Relaxed structures from a DFT study of an adlayer of SiH3 on Mo(111)

They can include metastable forms and reference structures, such as a clean host or a free molecule. Learned potentials proposed many of the starting structures, and made any amorphous part.

A slab (H12Mo84Si4), relaxed in rev-vdW-DF2 with the first 42 atoms held:
100
Lattice="11.7814 0 0 -5.8907 10.203 0 0 0 27.5" pbc="T T F"
Mo 9.257 0.486 6
Mo 1.683 1.943 6
Mo 5.891 3.401 6
Mo -1.683 4.859 6
Mo 2.525 6.316 6
Mo 6.732 7.774 6
Mo -0.841 9.231 6
Mo 6.732 0.972 6.909
Mo -0.841 2.429 6.909
Mo 3.366 3.887 6.909
Mo 7.574 5.344 6.909
Mo 0 6.802 6.909
Mo 4.208 8.26 6.909
Mo -3.366 9.717 6.909
Mo 0 0 7.818
Mo 4.208 1.458 7.818
Mo 8.415 2.915 7.818
Mo 0.842 4.373 7.818
Mo 5.049 5.83 7.818
Mo -2.525 7.288 7.818
Mo 1.683 8.745 7.818
Mo 9.257 0.486 8.727
Mo 1.683 1.943 8.727
Mo 5.891 3.401 8.727
Mo -1.683 4.859 8.727
Mo 2.525 6.316 8.727
Mo 6.732 7.774 8.727
Mo -0.841 9.231 8.727
Mo 6.732 0.972 9.636
Mo -0.841 2.429 9.636
Mo 3.366 3.887 9.636
Mo 7.574 5.344 9.636
Mo 0 6.802 9.636
Mo 4.208 8.26 9.636
Mo -3.366 9.717 9.636
Mo 0 0 10.545
Mo 4.208 1.458 10.545
Mo 8.415 2.915 10.545
Mo 0.842 4.373 10.545
Mo 5.049 5.83 10.545
Mo -2.525 7.288 10.545
Mo 1.683 8.745 10.545
Mo 9.261 0.486 11.475
Mo 1.684 1.945 11.477
Mo 5.892 3.401 11.477
Mo -1.687 4.858 11.456
Mo 2.522 6.316 11.452
Mo 6.734 7.777 11.455
Mo -0.837 9.233 11.457
Mo 6.722 0.97 12.401
Mo -0.854 2.429 12.403
Mo 3.365 3.888 12.4
Mo 7.578 5.338 12.399
Mo 0.009 6.8 12.384
Mo 4.213 8.256 12.391
Mo -3.373 9.728 12.402
Mo 11.771 0.001 13.303
Mo 4.195 1.463 13.302
Mo 8.405 2.899 13.302
Mo 0.837 4.371 13.283
Mo 5.063 5.828 13.277
Mo -2.505 7.287 13.271
Mo 1.694 8.737 13.287
Mo -1.687 4.874 14.139
Mo 2.547 6.303 14.129
Mo 6.769 7.759 14.133
Mo -0.851 9.217 14.14
Mo 9.23 0.464 14.25
Mo 1.651 1.976 14.245
Mo 5.868 3.415 14.24
Mo 6.727 0.985 15.041
Mo -0.858 2.405 15.045
Mo 3.366 3.868 15.047
Mo 7.56 5.302 15.056
Mo 0.032 6.792 15.105
Mo 4.219 8.267 15.073
Mo -3.389 9.767 15.065
Mo 4.182 1.454 15.847
Mo 8.401 2.91 15.85
Mo 5.038 5.9 15.937
Mo 5.875 10.192 15.862
Mo 0.805 4.449 15.961
Mo 1.64 8.684 15.96
Mo -2.52 7.295 16.058
Si -1.712 4.824 16.591
Si 2.537 6.305 16.591
Si 6.722 7.795 16.589
Si -0.844 9.272 16.591
H 4.558 0.369 17.443
H 9.145 3.789 17.444
H 3.896 5.954 17.449
H 5.921 6.636 17.449
H -0.355 4.497 17.466
H 1.698 5.179 17.467
H -2.137 6.146 17.486
H -3.699 7.538 17.485
H 2.182 7.654 17.475
H -1.731 8.203 17.488
H 0.533 9.07 17.467
H 6.29 9.111 17.456

A slab (H15Mo84Si5), relaxed in rev-vdW-DF2 with the first 42 atoms held:
104
Lattice="11.7814 0 0 -5.8907 10.203 0 0 0 27.5" pbc="T T F"
Mo 9.257 0.486 6
Mo 1.683 1.943 6
Mo 5.891 3.401 6
Mo -1.683 4.859 6
Mo 2.525 6.316 6
Mo 6.732 7.774 6
Mo -0.841 9.231 6
Mo 6.732 0.972 6.909
Mo -0.841 2.429 6.909
Mo 3.366 3.887 6.909
Mo 7.574 5.344 6.909
Mo 0 6.802 6.909
Mo 4.208 8.26 6.909
Mo -3.366 9.717 6.909
Mo 0 0 7.818
Mo 4.208 1.458 7.818
Mo 8.415 2.915 7.818
Mo 0.842 4.373 7.818
Mo 5.049 5.83 7.818
Mo -2.525 7.288 7.818
Mo 1.683 8.745 7.818
Mo 9.257 0.486 8.727
Mo 1.683 1.943 8.727
Mo 5.891 3.401 8.727
Mo -1.683 4.859 8.727
Mo 2.525 6.316 8.727
Mo 6.732 7.774 8.727
Mo -0.841 9.231 8.727
Mo 6.732 0.972 9.636
Mo -0.841 2.429 9.636
Mo 3.366 3.887 9.636
Mo 7.574 5.344 9.636
Mo 0 6.802 9.636
Mo 4.208 8.26 9.636
Mo -3.366 9.717 9.636
Mo 0 0 10.545
Mo 4.208 1.458 10.545
Mo 8.415 2.915 10.545
Mo 0.842 4.373 10.545
Mo 5.049 5.83 10.545
Mo -2.525 7.288 10.545
Mo 1.683 8.745 10.545
Mo 9.26 0.482 11.48
Mo 1.678 1.948 11.464
Mo 5.892 3.4 11.456
Mo -1.68 4.862 11.456
Mo 2.527 6.316 11.46
Mo 6.738 7.774 11.48
Mo -0.844 9.233 11.459
Mo 6.734 0.966 12.4
Mo -0.838 2.419 12.407
Mo 3.372 3.894 12.391
Mo 7.58 5.33 12.396
Mo -0.005 6.81 12.391
Mo 4.209 8.256 12.404
Mo -3.382 9.716 12.406
Mo 4.196 1.468 13.268
Mo 8.428 2.899 13.279
Mo 0.849 4.39 13.283
Mo 5.069 5.83 13.284
Mo -2.533 7.283 13.291
Mo 1.672 8.747 13.287
Mo 5.886 10.192 13.31
Mo 1.701 1.972 14.146
Mo 5.889 3.375 14.13
Mo -1.663 4.843 14.136
Mo 2.52 6.319 14.139
Mo -0.871 9.266 14.135
Mo 9.233 0.473 14.244
Mo 6.736 7.739 14.248
Mo 4.219 8.273 15.038
Mo 6.751 0.96 15.053
Mo -0.848 2.383 15.058
Mo 3.389 3.926 15.084
Mo 7.585 5.331 15.068
Mo -0.017 6.835 15.11
Mo -3.417 9.697 15.059
Mo 8.404 2.95 15.935
Mo 5.891 10.198 15.871
Mo 5.021 5.771 15.962
Mo -2.469 7.271 15.965
Mo 1.616 8.698 15.959
Mo 4.19 1.474 16.06
Mo 0.843 4.391 16.069
Si 1.649 1.929 16.595
Si 5.912 3.397 16.585
Si -1.698 4.843 16.591
Si 2.553 6.34 16.595
Si -0.863 9.241 16.593
H 4.573 0.343 17.489
H 0.75 0.881 17.46
H 3.015 1.691 17.49
H 4.983 2.369 17.486
H 7.252 3.004 17.451
H 1.229 3.237 17.502
H 9.279 3.697 17.453
H -0.342 4.614 17.5
H 5.539 4.733 17.472
H 1.641 5.3 17.501
H -2.209 6.131 17.477
H 3.935 6.166 17.473
H 2.147 7.672 17.472
H -1.863 8.272 17.476
H 0.531 9.099 17.47

A slab (H15Mo84Si5), relaxed in rev-vdW-DF2 with the first 42 atoms held:
104
Lattice="11.7814 0 0 -5.8907 10.203 0 0 0 27.5" pbc="T T F"
Mo 9.257 0.486 6
Mo 1.683 1.943 6
Mo 5.891 3.401 6
Mo -1.683 4.859 6
Mo 2.525 6.316 6
Mo 6.732 7.774 6
Mo -0.841 9.231 6
Mo 6.732 0.972 6.909
Mo -0.841 2.429 6.909
Mo 3.366 3.887 6.909
Mo 7.574 5.344 6.909
Mo 0 6.802 6.909
Mo 4.208 8.26 6.909
Mo -3.366 9.717 6.909
Mo 0 0 7.818
Mo 4.208 1.458 7.818
Mo 8.415 2.915 7.818
Mo 0.842 4.373 7.818
Mo 5.049 5.83 7.818
Mo -2.525 7.288 7.818
Mo 1.683 8.745 7.818
Mo 9.257 0.486 8.727
Mo 1.683 1.943 8.727
Mo 5.891 3.401 8.727
Mo -1.683 4.859 8.727
Mo 2.525 6.316 8.727
Mo 6.732 7.774 8.727
Mo -0.841 9.231 8.727
Mo 6.732 0.972 9.636
Mo -0.841 2.429 9.636
Mo 3.366 3.887 9.636
Mo 7.574 5.344 9.636
Mo 0 6.802 9.636
Mo 4.208 8.26 9.636
Mo -3.366 9.717 9.636
Mo 0 0 10.545
Mo 4.208 1.458 10.545
Mo 8.415 2.915 10.545
Mo 0.842 4.373 10.545
Mo 5.049 5.83 10.545
Mo -2.525 7.288 10.545
Mo 1.683 8.745 10.545
Mo 2.524 6.313 11.45
Mo 9.263 0.491 11.488
Mo 1.682 1.943 11.457
Mo 5.898 3.4 11.475
Mo -1.687 4.859 11.481
Mo 6.729 7.779 11.455
Mo -0.841 9.233 11.451
Mo 6.74 0.977 12.396
Mo -0.845 2.429 12.351
Mo 3.351 3.881 12.388
Mo 7.576 5.342 12.409
Mo 0.004 6.803 12.391
Mo 4.212 8.255 12.394
Mo -3.369 9.716 12.391
Mo -0.004 0.005 13.307
Mo 4.205 1.46 13.281
Mo 8.421 2.92 13.321
Mo 0.813 4.369 13.284
Mo 5.043 5.812 13.277
Mo -2.517 7.294 13.288
Mo 1.696 8.742 13.274
Mo 1.658 1.927 14.134
Mo 2.523 6.304 14.116
Mo 6.73 7.772 14.133
Mo -0.816 9.245 14.118
Mo 9.273 0.459 14.207
Mo 5.848 3.408 14.226
Mo -1.694 4.883 14.243
Mo 6.756 1.006 15.048
Mo 7.573 5.313 15.046
Mo -0.88 2.466 15.06
Mo 3.347 3.88 15.059
Mo -0.002 6.808 15.07
Mo 4.205 8.236 15.075
Mo -3.335 9.704 15.116
Mo 8.316 2.887 15.86
Mo 0.894 4.365 15.947
Mo 5.018 5.873 15.947
Mo 1.652 8.674 15.926
Mo 4.167 1.405 15.953
Mo -2.532 7.378 15.965
Mo -5.882 10.192 16.067
Si 1.707 1.943 16.592
Si 2.525 6.295 16.581
Si 6.731 7.744 16.588
Si -0.806 9.244 16.587
Si 10.176 1.7 17.317
H 10.389 0.065 17.365
H 8.568 1.674 17.418
H 2.164 7.652 17.442
H 0.596 9.092 17.443
H 4.738 0.4 17.46
H 0.866 0.848 17.51
H 3.094 1.777 17.469
H 1.12 3.198 17.463
H 1.537 5.315 17.459
H 3.872 5.931 17.456
H 5.883 6.635 17.456
H -3.699 7.44 17.473
H -1.647 8.132 17.475
H 6.241 9.047 17.504
H 10.545 2.086 18.718

A slab (H18Mo84Si6), relaxed in rev-vdW-DF2 with the first 42 atoms held:
108
Lattice="11.7814 0 0 -5.8907 10.203 0 0 0 27.5" pbc="T T F"
Mo 9.257 0.486 6
Mo 1.683 1.943 6
Mo 5.891 3.401 6
Mo -1.683 4.859 6
Mo 2.525 6.316 6
Mo 6.732 7.774 6
Mo -0.841 9.231 6
Mo 6.732 0.972 6.909
Mo -0.841 2.429 6.909
Mo 3.366 3.887 6.909
Mo 7.574 5.344 6.909
Mo 0 6.802 6.909
Mo 4.208 8.26 6.909
Mo -3.366 9.717 6.909
Mo 0 0 7.818
Mo 4.208 1.458 7.818
Mo 8.415 2.915 7.818
Mo 0.842 4.373 7.818
Mo 5.049 5.83 7.818
Mo -2.525 7.288 7.818
Mo 1.683 8.745 7.818
Mo 9.257 0.486 8.727
Mo 1.683 1.943 8.727
Mo 5.891 3.401 8.727
Mo -1.683 4.859 8.727
Mo 2.525 6.316 8.727
Mo 6.732 7.774 8.727
Mo -0.841 9.231 8.727
Mo 6.732 0.972 9.636
Mo -0.841 2.429 9.636
Mo 3.366 3.887 9.636
Mo 7.574 5.344 9.636
Mo 0 6.802 9.636
Mo 4.208 8.26 9.636
Mo -3.366 9.717 9.636
Mo 0 0 10.545
Mo 4.208 1.458 10.545
Mo 8.415 2.915 10.545
Mo 0.842 4.373 10.545
Mo 5.049 5.83 10.545
Mo -2.525 7.288 10.545
Mo 1.683 8.745 10.545
Mo 9.259 0.483 11.46
Mo 1.682 1.95 11.462
Mo 5.895 3.402 11.462
Mo -1.676 4.858 11.462
Mo 2.523 6.315 11.461
Mo 6.736 7.775 11.483
Mo -0.843 9.233 11.463
Mo 6.733 0.97 12.396
Mo -0.834 2.415 12.401
Mo 3.376 3.897 12.401
Mo 7.576 5.343 12.405
Mo -0.014 6.802 12.399
Mo 4.21 8.255 12.407
Mo -3.367 9.719 12.407
Mo 4.211 1.475 13.276
Mo 8.434 2.9 13.274
Mo 0.843 4.371 13.291
Mo 5.054 5.84 13.286
Mo -2.537 7.286 13.286
Mo 1.668 8.735 13.274
Mo -5.883 10.19 13.287
Mo 9.237 0.47 14.141
Mo 1.709 1.958 14.146
Mo 5.914 3.39 14.141
Mo -1.683 4.827 14.145
Mo 2.496 6.329 14.146
Mo -0.843 9.254 14.141
Mo 6.733 7.771 14.252
Mo 7.569 5.365 15.047
Mo 4.231 8.252 15.05
Mo -3.382 9.702 15.049
Mo 6.732 0.972 15.057
Mo -0.818 2.385 15.089
Mo 3.393 3.926 15.089
Mo -0.049 6.806 15.088
Mo -0.014 0.052 15.964
Mo 5.014 5.792 15.962
Mo -2.475 7.275 15.966
Mo 4.22 1.481 16.066
Mo 8.429 2.893 16.067
Mo 0.84 4.373 16.081
Mo 1.657 8.745 16.067
Si 9.267 0.456 16.593
Si 1.687 1.931 16.599
Si 5.914 3.424 16.593
Si -1.698 4.864 16.597
Si 2.536 6.325 16.598
Si -0.872 9.238 16.593
H 10.608 0.099 17.477
H 4.597 0.34 17.501
H 0.86 0.813 17.477
H 3.043 1.711 17.503
H 8.817 1.759 17.5
H 5.012 2.38 17.498
H 7.254 3.136 17.502
H 1.25 3.231 17.515
H 9.219 3.795 17.502
H -0.354 4.592 17.514
H 5.55 4.764 17.476
H 1.63 5.3 17.514
H -2.246 6.14 17.479
H 3.918 6.169 17.477
H 2.05 7.612 17.501
H -1.85 8.254 17.477
H 0.482 8.976 17.5
H 2.459 9.639 17.5

A slab (H18Mo84Si6), relaxed in rev-vdW-DF2 with the first 42 atoms held:
108
Lattice="11.7814 0 0 -5.8907 10.203 0 0 0 27.5" pbc="T T F"
Mo 9.257 0.486 6
Mo 1.683 1.943 6
Mo 5.891 3.401 6
Mo -1.683 4.859 6
Mo 2.525 6.316 6
Mo 6.732 7.774 6
Mo -0.841 9.231 6
Mo 6.732 0.972 6.909
Mo -0.841 2.429 6.909
Mo 3.366 3.887 6.909
Mo 7.574 5.344 6.909
Mo 0 6.802 6.909
Mo 4.208 8.26 6.909
Mo -3.366 9.717 6.909
Mo 0 0 7.818
Mo 4.208 1.458 7.818
Mo 8.415 2.915 7.818
Mo 0.842 4.373 7.818
Mo 5.049 5.83 7.818
Mo -2.525 7.288 7.818
Mo 1.683 8.745 7.818
Mo 9.257 0.486 8.727
Mo 1.683 1.943 8.727
Mo 5.891 3.401 8.727
Mo -1.683 4.859 8.727
Mo 2.525 6.316 8.727
Mo 6.732 7.774 8.727
Mo -0.841 9.231 8.727
Mo 6.732 0.972 9.636
Mo -0.841 2.429 9.636
Mo 3.366 3.887 9.636
Mo 7.574 5.344 9.636
Mo 0 6.802 9.636
Mo 4.208 8.26 9.636
Mo -3.366 9.717 9.636
Mo 0 0 10.545
Mo 4.208 1.458 10.545
Mo 8.415 2.915 10.545
Mo 0.842 4.373 10.545
Mo 5.049 5.83 10.545
Mo -2.525 7.288 10.545
Mo 1.683 8.745 10.545
Mo 9.262 0.49 11.489
Mo 1.686 1.944 11.462
Mo 5.895 3.4 11.459
Mo -1.682 4.859 11.482
Mo 2.524 6.315 11.459
Mo 6.733 7.775 11.461
Mo -0.843 9.235 11.455
Mo 6.744 0.978 12.399
Mo -0.834 2.427 12.354
Mo 3.352 3.884 12.391
Mo 7.58 5.337 12.409
Mo 0.007 6.805 12.398
Mo 4.205 8.262 12.398
Mo -3.371 9.706 12.399
Mo 0 0.008 13.302
Mo 4.207 1.456 13.279
Mo 8.435 2.921 13.3
Mo 0.818 4.372 13.293
Mo 5.038 5.817 13.268
Mo -2.516 7.277 13.287
Mo 1.686 8.757 13.28
Mo 1.684 1.915 14.14
Mo 5.857 3.41 14.135
Mo 2.543 6.318 14.128
Mo 6.708 7.76 14.137
Mo -0.84 9.254 14.128
Mo 9.281 0.476 14.203
Mo -1.687 4.868 14.243
Mo 6.773 0.991 15.074
Mo -0.853 2.464 15.063
Mo 3.318 3.892 15.086
Mo 7.601 5.336 15.054
Mo 0.006 6.806 15.071
Mo 4.193 8.278 15.061
Mo -3.342 9.668 15.093
Mo 8.349 2.865 15.943
Mo 1.646 8.696 15.928
Mo 0.918 4.363 15.977
Mo -2.532 7.348 15.966
Mo 4.215 1.45 16.069
Mo 5.028 5.834 16.06
Mo -5.869 10.188 16.069
Si 1.704 1.927 16.594
Si 5.895 3.418 16.585
Si 2.505 6.323 16.59
Si 6.744 7.753 16.59
Si -0.819 9.218 16.592
H 8.573 1.537 17.331
Si 10.192 1.651 17.309
H 4.486 10.193 17.296
H 4.624 0.318 17.5
H 0.867 0.827 17.515
H 3.058 1.679 17.51
H 5.023 2.373 17.5
H 1.139 3.182 17.485
H 7.278 3.26 17.47
H 5.43 4.713 17.491
H 1.553 5.323 17.49
H 3.863 6.056 17.491
H 5.818 6.738 17.491
H -3.702 7.397 17.479
H 2.162 7.681 17.452
H -1.659 8.119 17.483
H 0.582 9.103 17.452
H 6.25 9.053 17.505
H 10.507 1.978 18.739

A slab (H21Mo84Si7), relaxed in rev-vdW-DF2 with the first 42 atoms held:
112
Lattice="11.7814 0 0 -5.8907 10.203 0 0 0 27.5" pbc="T T F"
Mo 9.257 0.486 6
Mo 1.683 1.943 6
Mo 5.891 3.401 6
Mo -1.683 4.859 6
Mo 2.525 6.316 6
Mo 6.732 7.774 6
Mo -0.841 9.231 6
Mo 6.732 0.972 6.909
Mo -0.841 2.429 6.909
Mo 3.366 3.887 6.909
Mo 7.574 5.344 6.909
Mo 0 6.802 6.909
Mo 4.208 8.26 6.909
Mo -3.366 9.717 6.909
Mo 0 0 7.818
Mo 4.208 1.458 7.818
Mo 8.415 2.915 7.818
Mo 0.842 4.373 7.818
Mo 5.049 5.83 7.818
Mo -2.525 7.288 7.818
Mo 1.683 8.745 7.818
Mo 9.257 0.486 8.727
Mo 1.683 1.943 8.727
Mo 5.891 3.401 8.727
Mo -1.683 4.859 8.727
Mo 2.525 6.316 8.727
Mo 6.732 7.774 8.727
Mo -0.841 9.231 8.727
Mo 6.732 0.972 9.636
Mo -0.841 2.429 9.636
Mo 3.366 3.887 9.636
Mo 7.574 5.344 9.636
Mo 0 6.802 9.636
Mo 4.208 8.26 9.636
Mo -3.366 9.717 9.636
Mo 0 0 10.545
Mo 4.208 1.458 10.545
Mo 8.415 2.915 10.545
Mo 0.842 4.373 10.545
Mo 5.049 5.83 10.545
Mo -2.525 7.288 10.545
Mo 1.683 8.745 10.545
Mo 9.259 0.487 11.464
Mo 1.686 1.945 11.464
Mo 5.893 3.402 11.464
Mo -1.68 4.86 11.464
Mo 2.527 6.317 11.464
Mo 6.735 7.775 11.464
Mo -0.839 9.232 11.464
Mo 6.734 0.973 12.408
Mo -0.84 2.43 12.408
Mo 3.368 3.888 12.408
Mo 7.575 5.345 12.408
Mo 0.001 6.803 12.408
Mo 4.209 8.261 12.408
Mo -3.365 9.718 12.408
Mo 0.002 0 13.279
Mo 4.21 1.458 13.279
Mo 8.418 2.915 13.279
Mo 0.844 4.372 13.279
Mo 5.051 5.83 13.279
Mo -2.522 7.287 13.279
Mo 1.685 8.745 13.279
Mo 9.256 0.485 14.152
Mo 1.683 1.944 14.152
Mo 5.891 3.401 14.152
Mo -1.683 4.858 14.152
Mo 2.524 6.316 14.151
Mo 6.732 7.774 14.152
Mo -0.842 9.231 14.152
Mo 6.733 0.974 15.062
Mo -0.841 2.431 15.061
Mo 3.367 3.889 15.062
Mo 7.575 5.346 15.061
Mo 0.001 6.804 15.061
Mo 4.208 8.261 15.062
Mo -3.365 9.719 15.062
Mo 0 0.001 16.077
Mo 4.208 1.46 16.078
Mo 8.416 2.917 16.077
Mo 0.842 4.375 16.077
Mo 5.05 5.832 16.077
Mo -2.524 7.29 16.077
Mo 1.684 8.747 16.077
Si 9.258 0.488 16.599
Si 1.684 1.946 16.599
Si 5.891 3.402 16.599
Si -1.682 4.861 16.599
Si 2.526 6.318 16.598
Si 6.733 7.775 16.599
Si -0.84 9.233 16.599
H 10.601 0.229 17.515
H 4.603 0.324 17.514
H 0.789 0.909 17.513
H 3.027 1.687 17.515
H 8.811 1.782 17.514
H 4.997 2.367 17.514
H 7.235 3.143 17.514
H 1.236 3.24 17.514
H 9.204 3.825 17.513
H -0.339 4.601 17.514
H 5.444 4.697 17.514
H 1.631 5.282 17.512
H 3.869 6.059 17.514
H -2.13 6.155 17.514
H 5.839 6.739 17.513
H -3.705 7.517 17.515
H 2.078 7.612 17.514
H -1.734 8.197 17.513
H 0.503 8.974 17.515
H 6.285 9.069 17.514
H 2.473 9.655 17.513

A slab (H21Mo84Si7), relaxed in rev-vdW-DF2 with the first 42 atoms held:
112
Lattice="11.7814 0 0 -5.8907 10.203 0 0 0 27.5" pbc="T T F"
Mo 9.257 0.486 6
Mo 1.683 1.943 6
Mo 5.891 3.401 6
Mo -1.683 4.859 6
Mo 2.525 6.316 6
Mo 6.732 7.774 6
Mo -0.841 9.231 6
Mo 6.732 0.972 6.909
Mo -0.841 2.429 6.909
Mo 3.366 3.887 6.909
Mo 7.574 5.344 6.909
Mo 0 6.802 6.909
Mo 4.208 8.26 6.909
Mo -3.366 9.717 6.909
Mo 0 0 7.818
Mo 4.208 1.458 7.818
Mo 8.415 2.915 7.818
Mo 0.842 4.373 7.818
Mo 5.049 5.83 7.818
Mo -2.525 7.288 7.818
Mo 1.683 8.745 7.818
Mo 9.257 0.486 8.727
Mo 1.683 1.943 8.727
Mo 5.891 3.401 8.727
Mo -1.683 4.859 8.727
Mo 2.525 6.316 8.727
Mo 6.732 7.774 8.727
Mo -0.841 9.231 8.727
Mo 6.732 0.972 9.636
Mo -0.841 2.429 9.636
Mo 3.366 3.887 9.636
Mo 7.574 5.344 9.636
Mo 0 6.802 9.636
Mo 4.208 8.26 9.636
Mo -3.366 9.717 9.636
Mo 0 0 10.545
Mo 4.208 1.458 10.545
Mo 8.415 2.915 10.545
Mo 0.842 4.373 10.545
Mo 5.049 5.83 10.545
Mo -2.525 7.288 10.545
Mo 1.683 8.745 10.545
Mo 9.258 0.486 11.463
Mo 1.683 1.948 11.463
Mo 5.894 3.403 11.459
Mo -1.681 4.858 11.463
Mo 2.526 6.317 11.492
Mo 6.738 7.774 11.463
Mo -0.839 9.23 11.465
Mo 6.737 0.959 12.404
Mo -0.836 2.437 12.407
Mo 3.37 3.889 12.408
Mo 7.571 5.346 12.399
Mo -0.005 6.803 12.368
Mo 4.209 8.254 12.409
Mo -3.359 9.717 12.4
Mo 0.009 0.002 13.272
Mo 4.21 1.457 13.271
Mo 8.412 2.917 13.278
Mo 0.84 4.394 13.293
Mo 5.047 5.829 13.28
Mo -2.516 7.276 13.29
Mo 1.679 8.724 13.294
Mo 9.266 0.488 14.139
Mo 1.693 1.937 14.139
Mo 5.895 3.38 14.136
Mo 6.743 7.793 14.138
Mo -0.839 9.233 14.148
Mo -1.69 4.852 14.154
Mo 2.522 6.314 14.209
Mo 6.744 0.977 15.064
Mo -0.84 2.417 15.059
Mo 3.377 3.911 15.055
Mo 7.535 5.357 15.094
Mo 0.001 6.802 15.087
Mo 4.214 8.238 15.052
Mo -3.361 9.71 15.062
Mo 0.831 4.332 16.047
Mo 5.133 5.817 15.962
Mo 1.69 8.786 16.049
Mo 4.211 1.459 16.067
Mo 8.4 2.921 16.073
Mo -2.533 7.291 16.084
Mo -5.886 10.198 16.068
Si 9.267 0.503 16.588
Si 1.687 1.927 16.585
Si 5.873 3.407 16.593
Si -1.688 4.832 16.599
Si 6.732 7.774 16.598
Si -0.836 9.255 16.596
H 2.106 5.166 17.226
H 2.563 7.538 17.232
Si 1.24 6.564 17.27
H 10.6 0.209 17.503
H 4.583 0.344 17.508
H 0.778 0.908 17.503
H 3.029 1.708 17.503
H 8.811 1.785 17.509
H 4.998 2.354 17.503
H 7.217 3.139 17.51
H 1.248 3.236 17.499
H 9.181 3.814 17.517
H -0.338 4.508 17.508
H 5.328 4.691 17.479
H -2.093 6.123 17.519
H 5.738 6.792 17.478
H -3.702 7.518 17.527
H -1.678 8.197 17.517
H 0.539 9.054 17.507
H 6.291 9.074 17.507
H 2.486 9.648 17.5
H 0.764 6.653 18.691

A slab (H24Mo84Si8), relaxed in rev-vdW-DF2 with the first 42 atoms held:
116
Lattice="11.7814 0 0 -5.8907 10.203 0 0 0 27.5" pbc="T T F"
Mo 9.257 0.486 6
Mo 1.683 1.943 6
Mo 5.891 3.401 6
Mo -1.683 4.859 6
Mo 2.525 6.316 6
Mo 6.732 7.774 6
Mo -0.841 9.231 6
Mo 6.732 0.972 6.909
Mo -0.841 2.429 6.909
Mo 3.366 3.887 6.909
Mo 7.574 5.344 6.909
Mo 0 6.802 6.909
Mo 4.208 8.26 6.909
Mo -3.366 9.717 6.909
Mo 0 0 7.818
Mo 4.208 1.458 7.818
Mo 8.415 2.915 7.818
Mo 0.842 4.373 7.818
Mo 5.049 5.83 7.818
Mo -2.525 7.288 7.818
Mo 1.683 8.745 7.818
Mo 9.257 0.486 8.727
Mo 1.683 1.943 8.727
Mo 5.891 3.401 8.727
Mo -1.683 4.859 8.727
Mo 2.525 6.316 8.727
Mo 6.732 7.774 8.727
Mo -0.841 9.231 8.727
Mo 6.732 0.972 9.636
Mo -0.841 2.429 9.636
Mo 3.366 3.887 9.636
Mo 7.574 5.344 9.636
Mo 0 6.802 9.636
Mo 4.208 8.26 9.636
Mo -3.366 9.717 9.636
Mo 0 0 10.545
Mo 4.208 1.458 10.545
Mo 8.415 2.915 10.545
Mo 0.842 4.373 10.545
Mo 5.049 5.83 10.545
Mo -2.525 7.288 10.545
Mo 1.683 8.745 10.545
Mo 9.261 0.486 11.462
Mo 1.686 1.944 11.464
Mo 5.893 3.401 11.465
Mo -1.678 4.858 11.464
Mo 2.527 6.317 11.461
Mo 6.734 7.775 11.465
Mo -0.838 9.232 11.461
Mo 6.735 0.973 12.413
Mo -0.841 2.429 12.405
Mo 3.37 3.888 12.406
Mo 7.577 5.343 12.406
Mo 0.001 6.802 12.414
Mo 4.211 8.258 12.414
Mo -3.361 9.715 12.406
Mo 4.212 1.457 13.279
Mo 8.416 2.913 13.279
Mo 0.843 4.373 13.279
Mo 5.053 5.83 13.28
Mo -2.52 7.284 13.279
Mo 1.687 8.744 13.283
Mo -5.888 10.199 13.279
Mo 9.248 0.472 14.144
Mo 1.684 1.941 14.149
Mo 2.52 6.328 14.145
Mo -0.826 9.227 14.143
Mo 5.894 3.395 14.152
Mo -1.68 4.859 14.152
Mo 6.73 7.771 14.151
Mo 6.736 0.965 15.086
Mo -0.84 2.43 15.054
Mo 3.369 3.886 15.055
Mo 7.575 5.344 15.062
Mo 0.007 6.807 15.085
Mo 4.204 8.26 15.085
Mo -3.366 9.716 15.055
Mo 4.206 1.474 16.082
Mo 8.409 2.925 16.082
Mo 0.83 4.36 16.082
Mo 5.066 5.83 16.081
Mo -2.529 7.273 16.081
Mo -5.871 10.195 16.082
Mo 1.684 8.745 16.239
Si 9.333 0.566 16.563
Si 1.685 1.942 16.595
Si 5.894 3.402 16.599
Si -1.683 4.856 16.599
Si 2.56 6.211 16.564
Si 6.737 7.77 16.599
Si -0.945 9.253 16.562
H 10.628 0.241 17.525
H 4.577 0.335 17.524
H 0.811 0.896 17.514
H 3.028 1.707 17.516
H 8.823 1.801 17.525
H 4.996 2.372 17.518
H 7.235 3.14 17.521
H 1.217 3.225 17.515
H 9.196 3.832 17.515
H -0.343 4.592 17.52
H 5.46 4.697 17.516
H 1.632 5.249 17.524
H 3.882 6.033 17.526
H -2.128 6.15 17.518
H 5.841 6.738 17.519
H -3.707 7.498 17.516
H 2.107 7.512 17.538
H -1.759 8.195 17.523
H 0.407 8.996 17.54
H 6.295 9.065 17.519
H 2.548 9.723 17.537
Si 1.685 8.745 18.978
H 0.763 7.692 19.509
H 3.058 8.473 19.508
H 1.235 10.07 19.508
